Crystal record: ScFe4As2 (P42/mnm)

The starting structure is a guess, made by putting other elements into another crystal's structure, and relaxing or resizing it with learned potentials.

The geometry is from PBEsol (our DFT code, 420 eV cutoff) under symmetry constraints. Single-point runs followed with the hybrid HSE06 (our DFT code). Values from the machine-learned potential PET-OMat-S follow a separate relaxation.

Computing times, on virtual CPUs of a shared AMD EPYC server
Method | k-points | One run
PBEsol (our DFT code) | 5×5×9 | 80 s on 1 CPU
MGGAC (VASP) | 5×5×9 | not given
r2SCAN (GPAW) | 5×5×9 | not given
r2SCAN (VASP) | 5×5×9 | not given
HSE06 (our DFT code) | 5×5×9 | 72 s on 16 CPUs
PET-OMat-S | n/a | under 1 s on 1 CPU
PBEsol+DMFT (w2dynamics) | 10×6×6 | not given
One run is the wall time to compute the 14-atom cell from scratch, at fixed geometry with those k-points, plus any analysis of its bands, orbitals and charges, which differs between methods. DMFT's k-points and times are for primitive cells, which can have fewer atoms, and one run covers its bands and all the iterations of its loop.

PBEsol: This metal's phonons change too much with the k-mesh or smearing to give. HSE06 tends to make a metal's bands too wide and its moments too large, so a GGA is often nearer to measurement. The density of states is a broadened average over interpolated bands, and can be 20% or more from the value at the Fermi level itself. The spins were started parallel, and another order may lie lower.

data_ScFe4As2
_symmetry_space_group_name_H-M 'P42/mnm'
_symmetry_Int_Tables_number 136
_cell_length_a 6.95
_cell_length_b 6.95
_cell_length_c 3.708
_cell_angle_alpha 90
_cell_angle_beta 90
_cell_angle_gamma 90
loop_
_atom_site_label
_atom_site_fract_x
_atom_site_fract_y
_atom_site_fract_z
Sc1 0 0 0
Fe1 0.1474 0.5861 0
As1 0.283 0.283 0

Formation energy (eV/atom): PBEsol gives −0.482, PET-OMat-S gives −0.396
Spin moment per atom (μB): PBEsol gives 0.56, HSE06 gives 1.50
Volume per atom (Å³): PBEsol gives 12.79, PET-OMat-S gives 13.32
Bulk modulus (GPa): PBEsol gives 172, PET-OMat-S gives 110
Density of states within 0.4 eV of E_F (states/eV per atom): PBEsol gives 1.00, HSE06 gives 0.29
Shear modulus (GPa): PBEsol gives 79, PET-OMat-S gives 69

It has no band gap in PBEsol, and the states at the Fermi level are mainly Fe d. It has none in HSE06 either. Dynamical mean-field theory (PBEsol+DMFT in w2dynamics; U = 6.6 eV and J = 0.82 eV on Fe d; a static U of 2 eV on As p) describes the paramagnet at 600 K. Such results depend on U and J, and some true Mott insulators stay metals. The paramagnet is a Fermi liquid. It has a mass enhancement of 1.9 and unscreened d moments of up to 0.7 μB.

At 0 K, PBEsol finds it unstable, with imaginary vibration at the zone centre (down to 104i cm⁻¹).